Relaxed crystal structures

LaMoO3 (R-3c), relaxed in r2SCAN:
{"group": "R-3c", "cell": {"a": 5.813, "c": 13.444}, "sites": [["La", "6a", 0, 0, 0.25], ["Mo", "6b", 0, 0, 0], ["O", "18e", 0.411, 0, 0.25]]}

NdFeO3 (R-3c), relaxed in r2SCAN:
{"group": "R-3c", "cell": {"a": 5.558, "c": 13.196}, "sites": [["Nd", "6a", 0, 0, 0.25], ["Fe", "6b", 0, 0, 0], ["O", "18e", 0.4227, 0, 0.25]]}

TbFeO3 (R3c), relaxed in r2SCAN:
{"group": "R3c", "cell": {"a": 5.448, "c": 13.514}, "sites": [["Tb", "6a", 0, 0, 0], ["Fe", "6a", 0, 0, 0.2298], ["O", "18b", 0.4114, 0.0136, 0.9654]]}

SmFeO3 (R3c), relaxed in r2SCAN:
{"group": "R3c", "cell": {"a": 5.514, "c": 13.273}, "sites": [["Sm", "6a", 0, 0, 0], ["Fe", "6a", 0, 0, 0.2395], ["O", "18b", 0.4197, 0.0088, 0.9802]]}

SmFeO3 (R3c), relaxed in HSE06:
{"group": "R3c", "cell": {"a": 5.505, "c": 13.388}, "sites": [["Sm", "6a", 0, 0, 0], ["Fe", "6a", 0, 0, 0.2361], ["O", "18b", 0.419, 0.0098, 0.9764]]}
